Relaxed crystal structures

Cs2MoF6 (I4/mmm), relaxed in r2SCAN+U:
{"group": "I4/mmm", "cell": {"a": 6.305, "c": 9.534}, "sites": [["Cs", "4d", 0, 0.5, 0.25], ["Mo", "2a", 0, 0, 0], ["F", "4e", 0, 0, 0.2112], ["F", "8h", 0.2179, 0.2179, 0]]}

Cs2GaMoF6 (Fm-3m), relaxed in r2SCAN+U:
{"group": "Fm-3m", "cell": {"a": 9.171}, "sites": [["Ga", "4a", 0, 0, 0], ["Cs", "8c", 0.25, 0.25, 0.25], ["Mo", "4b", 0.5, 0.5, 0.5], ["F", "24e", 0.2743, 0, 0]]}

CsBaMoF6 (F-43m), relaxed in r2SCAN+U:
{"group": "F-43m", "cell": {"a": 9.259}, "sites": [["Ba", "4a", 0, 0, 0], ["Cs", "4c", 0.25, 0.25, 0.25], ["Mo", "4b", 0.5, 0.5, 0.5], ["F", "24f", 0.2765, 0, 0]]}

CsK2MoF6 (F-43m), relaxed in r2SCAN+U:
{"group": "F-43m", "cell": {"a": 9.128}, "sites": [["K", "4a", 0, 0, 0], ["Cs", "4c", 0.25, 0.25, 0.25], ["K", "4d", 0.75, 0.75, 0.75], ["Mo", "4b", 0.5, 0.5, 0.5], ["F", "24f", 0.2743, 0, 0]]}

CsPbMoF6 (F-43m), relaxed in r2SCAN+U:
{"group": "F-43m", "cell": {"a": 9.031}, "sites": [["Pb", "4a", 0, 0, 0], ["Cs", "4c", 0.25, 0.25, 0.25], ["Mo", "4b", 0.5, 0.5, 0.5], ["F", "24f", 0.2705, 0, 0]]}

Cs2AgMoF6 (Fm-3m), relaxed in r2SCAN+U:
{"group": "Fm-3m", "cell": {"a": 9.019}, "sites": [["Ag", "4a", 0, 0, 0], ["Cs", "8c", 0.25, 0.25, 0.25], ["Mo", "4b", 0.5, 0.5, 0.5], ["F", "24e", 0.2704, 0, 0]]}
